Relaxed structures: Pm-3m LiTl(100) on P21/c ZrO2(11-1)

4 cells of LiTl(100) on 1 of ZrO2(11-1), with [001] along [101]; the film is strained by −0.9% and −4.6% in the plane and +3.7% along its normal. The learned potential PET-MAD placed the film on the substrate, for up to three pairs of terminations. DFT then relaxed up to 6 Å on each side of the interface, with the rest of the substrate held and the rest of the film rigid, and the same atoms of each slab alone.

The interface (16 Li, 48 O, 16 Tl and 24 Zr atoms), relaxed in r2SCAN+rVV10:
104
Lattice="6.7735 0 0 3.2502 6.5664 0 0 0 44.8" pbc="T T F"
O 4.405 2.139 6.563
O 1.409 1.271 7.01
O 6.147 4.508 7.098
O 6.006 0.114 7.491
Zr 6.158 2.23 7.454
O 3.123 4.295 7.711
Zr 4.511 5.889 7.73
Zr 3.013 2.236 7.994
Zr 7.934 5.181 8.009
O 3.235 0.074 8.525
O 7.782 3.197 8.708
O 4.978 2.363 9.06
O 4.263 6.176 9.698
O 8.239 5.456 10.091
O 2.769 2.034 10.285
Zr 6.24 6.392 10.63
O 6.053 4.342 10.778
Zr 8.021 3.399 10.866
Zr 4.729 2.778 11.052
O 6.696 1.851 11.181
Zr 9.738 6.395 11.323
O 3.222 4.189 11.646
O 4.497 0.752 11.828
O 4.926 6.53 12.206
O 7.801 3.821 12.89
O 4.98 3.032 13.268
O 9.509 6.17 13.458
Zr 2.99 3.955 13.789
O 2.789 1.919 13.945
Zr 4.752 1.017 14.053
Zr 1.475 0.35 14.211
O 6.688 6.014 14.318
Zr 6.487 3.979 14.474
O 6.742 1.763 14.805
O 4.497 4.901 14.995
O 8.45 4.113 15.373
O 4.551 1.404 16.057
O 1.73 0.616 16.435
O 6.259 3.754 16.625
Zr 6.514 1.538 16.956
O 9.563 6.069 17.112
Zr 4.752 5.167 17.219
Zr 8.249 4.5 17.378
O 3.438 3.598 17.485
Zr 3.237 1.562 17.641
O 6.742 5.913 17.972
O 1.247 2.485 18.162
O 5.2 1.696 18.54
O 4.551 5.554 19.224
O 8.491 4.779 19.606
O 3.008 1.327 19.788
Zr 6.506 5.69 20.128
O 6.301 3.657 20.288
Zr 1.488 2.749 20.374
Zr 4.99 2.079 20.544
O 6.943 1.171 20.618
Zr 3.242 5.711 20.808
O 3.477 3.494 21.103
O 4.753 0.056 21.375
O 5.229 5.904 21.745
O 8.054 3.064 22.382
O 5.208 2.3 22.732
O 2.987 5.447 22.915
Zr 3.219 3.252 23.266
Zr 5.092 0.307 23.535
O 3.142 1.208 23.821
Zr 4.981 6.183 23.77
Zr 6.713 3.231 23.967
O 7.026 5.312 24.032
O 7.013 1.079 24.193
O 4.745 4.21 24.352
O 2.006 3.445 24.906
Li 2.888 1.794 25.695
Li 7.742 4.85 25.833
Li 3.536 4.397 25.962
Li 6.936 1.022 26.064
Tl 5.549 2.968 27.326
Tl 5.424 6.214 27.366
Tl 8.634 6.301 27.825
Tl 1.911 2.963 28.085
Li 3.862 4.604 29.309
Li 3.751 1.334 29.444
Li 6.848 4.69 29.434
Li 7.026 1.268 29.5
Tl 1.963 2.968 31.268
Tl 5.349 2.968 31.268
Tl 5.281 6.251 31.268
Tl 8.668 6.251 31.268
Li 3.69 1.327 33.047
Li 7.077 1.327 33.047
Li 3.622 4.61 33.047
Li 7.009 4.61 33.047
Tl 1.958 2.965 34.803
Tl 5.345 2.965 34.803
Tl 5.276 6.248 34.803
Tl 8.663 6.248 34.803
Li 3.692 1.323 36.433
Li 7.078 1.323 36.433
Li 3.623 4.607 36.433
Li 7.01 4.607 36.433
Tl 1.962 2.959 38.359
Tl 5.349 2.959 38.359
Tl 5.281 6.242 38.359
Tl 8.668 6.242 38.359

The slab of P21/c ZrO2(11-1) alone (48 O and 24 Zr atoms), relaxed in r2SCAN+rVV10:
72
Lattice="6.7735 0 0 3.2502 6.5664 0 0 0 32" pbc="T T F"
O 4.405 2.139 6.85
O 1.409 1.271 7.298
O 6.147 4.508 7.386
Zr 6.158 2.23 7.741
O 6.006 0.114 7.778
O 3.123 4.295 7.999
Zr 4.511 5.889 8.017
Zr 3.013 2.236 8.281
Zr 7.934 5.181 8.296
O 3.235 0.074 8.812
O 7.782 3.197 8.995
O 4.978 2.363 9.347
O 4.263 6.176 9.986
O 8.239 5.456 10.378
O 2.769 2.034 10.572
Zr 6.24 6.392 10.917
O 6.053 4.342 11.066
Zr 8.021 3.399 11.153
Zr 4.729 2.778 11.34
O 6.696 1.851 11.469
Zr 9.738 6.395 11.611
O 3.222 4.189 11.933
O 4.497 0.752 12.116
O 4.926 6.53 12.493
O 7.801 3.821 13.178
O 4.98 3.032 13.556
O 9.509 6.17 13.746
Zr 2.99 3.955 14.077
O 2.789 1.919 14.232
Zr 4.752 1.017 14.34
Zr 1.475 0.35 14.498
O 6.688 6.014 14.606
Zr 6.487 3.979 14.761
O 6.742 1.763 15.093
O 4.497 4.901 15.283
O 8.45 4.113 15.66
O 4.551 1.404 16.345
O 1.73 0.616 16.722
O 6.259 3.754 16.912
Zr 6.514 1.538 17.244
O 9.563 6.069 17.399
Zr 4.752 5.167 17.507
Zr 8.249 4.5 17.665
O 3.438 3.598 17.773
Zr 3.237 1.562 17.928
O 6.742 5.913 18.259
O 1.247 2.485 18.45
O 5.2 1.696 18.827
O 4.551 5.554 19.512
O 8.489 4.78 19.884
O 3.004 1.327 20.077
Zr 6.509 5.69 20.394
O 6.296 3.666 20.538
Zr 1.492 2.741 20.662
O 6.95 1.176 20.945
Zr 4.978 2.121 20.851
Zr 3.234 5.69 21.086
O 3.451 3.492 21.417
O 4.761 0.059 21.632
O 5.215 5.902 22.019
O 8.016 3.165 22.652
O 5.209 2.325 23.004
O 2.995 5.449 23.194
Zr 5.054 0.335 23.712
Zr 3.196 3.285 23.721
O 3.099 1.219 23.994
Zr 4.964 6.191 23.99
O 6.983 5.402 24.229
Zr 6.824 3.28 24.259
O 6.841 1.022 24.608
O 4.809 4.239 24.707
O 1.819 3.372 25.144

The strained slab of Pm-3m LiTl(100) alone (16 Li and 16 Tl atoms), relaxed in r2SCAN+rVV10:
32
Lattice="6.7735 0 0 3.2502 6.5664 0 0 0 25.6" pbc="T T F"
Li 3.702 1.345 6.724
Li 7.089 1.345 6.724
Li 3.634 4.628 6.724
Li 7.02 4.628 6.724
Tl 1.976 2.987 8.285
Tl 5.363 2.987 8.285
Tl 5.295 6.27 8.285
Tl 8.682 6.27 8.285
Li 3.708 1.347 10.043
Li 7.094 1.347 10.043
Li 3.639 4.63 10.043
Li 7.026 4.63 10.043
Tl 1.98 2.986 11.785
Tl 5.367 2.986 11.785
Tl 5.299 6.269 11.785
Tl 8.685 6.269 11.785
Li 3.708 1.344 13.564
Li 7.095 1.344 13.564
Li 3.64 4.627 13.564
Li 7.026 4.627 13.564
Tl 1.975 2.982 15.321
Tl 5.362 2.982 15.321
Tl 5.294 6.265 15.321
Tl 8.681 6.265 15.321
Li 3.709 1.341 16.95
Li 7.096 1.341 16.95
Li 3.641 4.624 16.95
Li 7.028 4.624 16.95
Tl 1.98 2.976 18.876
Tl 5.367 2.976 18.876
Tl 5.298 6.26 18.876
Tl 8.685 6.26 18.876

The interface (16 Li, 48 O, 16 Tl and 24 Zr atoms), relaxed in r2SCAN+rVV10:
104
Lattice="6.7735 0 0 3.2502 6.5664 0 0 0 46.08" pbc="T T F"
O 4.405 2.139 6.66
O 1.409 1.271 7.107
O 6.147 4.508 7.195
O 6.006 0.114 7.588
Zr 6.158 2.23 7.551
O 3.123 4.295 7.808
Zr 4.511 5.889 7.827
Zr 3.013 2.236 8.091
Zr 7.934 5.181 8.106
O 3.235 0.074 8.621
O 7.782 3.197 8.805
O 4.978 2.363 9.157
O 4.263 6.176 9.795
O 8.239 5.456 10.187
O 2.769 2.034 10.382
Zr 6.24 6.392 10.726
O 6.053 4.342 10.875
Zr 8.021 3.399 10.963
Zr 4.729 2.778 11.149
O 6.696 1.851 11.278
Zr 9.738 6.395 11.42
O 3.222 4.189 11.743
O 4.497 0.752 11.925
O 4.926 6.53 12.303
O 7.801 3.821 12.987
O 4.98 3.032 13.365
O 9.509 6.17 13.555
Zr 2.99 3.955 13.886
O 2.789 1.919 14.042
Zr 4.752 1.017 14.149
Zr 1.475 0.35 14.308
O 6.688 6.014 14.415
Zr 6.487 3.979 14.571
O 6.742 1.763 14.902
O 4.497 4.901 15.092
O 8.45 4.113 15.47
O 4.551 1.404 16.154
O 1.73 0.616 16.532
O 6.259 3.754 16.722
Zr 6.514 1.538 17.053
O 9.563 6.069 17.208
Zr 4.752 5.167 17.316
Zr 8.249 4.5 17.474
O 3.438 3.598 17.582
Zr 3.237 1.562 17.738
O 6.742 5.913 18.069
O 1.247 2.485 18.259
O 5.2 1.696 18.636
O 4.551 5.554 19.321
O 8.492 4.775 19.697
O 3.006 1.328 19.887
Zr 6.506 5.688 20.213
O 6.297 3.659 20.355
Zr 1.491 2.744 20.472
O 6.95 1.175 20.743
Zr 4.985 2.1 20.651
Zr 3.235 5.699 20.903
O 3.462 3.485 21.23
O 4.763 0.057 21.45
O 5.205 5.889 21.823
O 8.028 3.162 22.464
O 5.221 2.324 22.82
O 2.99 5.441 23.018
Zr 3.236 3.263 23.45
Zr 5.062 0.323 23.571
O 3.101 1.214 23.724
Zr 4.967 6.201 23.813
O 6.984 5.368 24.003
Zr 6.794 3.274 24.056
O 6.93 1.053 24.322
O 4.797 4.211 24.492
O 1.866 3.376 24.951
Tl 5.304 0.502 26.983
Tl 1.963 0.391 27.212
Tl 2.044 3.721 27.245
Tl 5.406 3.718 27.283
Li 7.096 2.041 29.047
Li 3.55 5.349 29.03
Li 3.629 2.064 29.068
Li 7.047 5.35 29.061
Tl 2.02 0.402 30.713
Tl 5.416 0.429 30.675
Tl 5.306 3.709 30.735
Tl 1.918 3.705 30.881
Li 3.655 2.061 32.538
Li 7.042 2.061 32.538
Li 3.587 5.344 32.538
Li 6.974 5.344 32.538
Tl 1.996 0.42 34.316
Tl 5.383 0.42 34.316
Tl 1.928 3.703 34.316
Tl 5.315 3.703 34.316
Li 3.655 2.064 36.06
Li 7.042 2.064 36.06
Li 3.587 5.347 36.06
Li 6.974 5.347 36.06
Tl 1.993 0.421 37.816
Tl 5.38 0.421 37.816
Tl 1.925 3.704 37.816
Tl 5.311 3.704 37.816
Li 3.65 2.062 39.376
Li 7.037 2.062 39.376
Li 3.582 5.345 39.376
Li 6.968 5.345 39.376

The strained slab of Pm-3m LiTl(100) alone (16 Li and 16 Tl atoms), relaxed in r2SCAN+rVV10:
32
Lattice="6.7735 0 0 3.2502 6.5664 0 0 0 25.6" pbc="T T F"
Tl 1.966 0.38 6.718
Tl 5.353 0.38 6.718
Tl 1.898 3.663 6.718
Tl 5.285 3.663 6.718
Li 3.626 2.027 8.646
Li 7.013 2.027 8.646
Li 3.558 5.31 8.646
Li 6.945 5.31 8.646
Tl 1.965 0.388 10.281
Tl 5.352 0.388 10.281
Tl 1.896 3.671 10.281
Tl 5.283 3.671 10.281
Li 3.627 2.031 12.043
Li 7.014 2.031 12.043
Li 3.559 5.314 12.043
Li 6.945 5.314 12.043
Tl 1.968 0.389 13.822
Tl 5.354 0.389 13.822
Tl 1.899 3.672 13.822
Tl 5.286 3.672 13.822
Li 3.627 2.033 15.566
Li 7.014 2.033 15.566
Li 3.559 5.316 15.566
Li 6.945 5.316 15.566
Tl 1.964 0.391 17.322
Tl 5.351 0.391 17.322
Tl 1.896 3.674 17.322
Tl 5.283 3.674 17.322
Li 3.621 2.031 18.882
Li 7.008 2.031 18.882
Li 3.553 5.315 18.882
Li 6.94 5.315 18.882
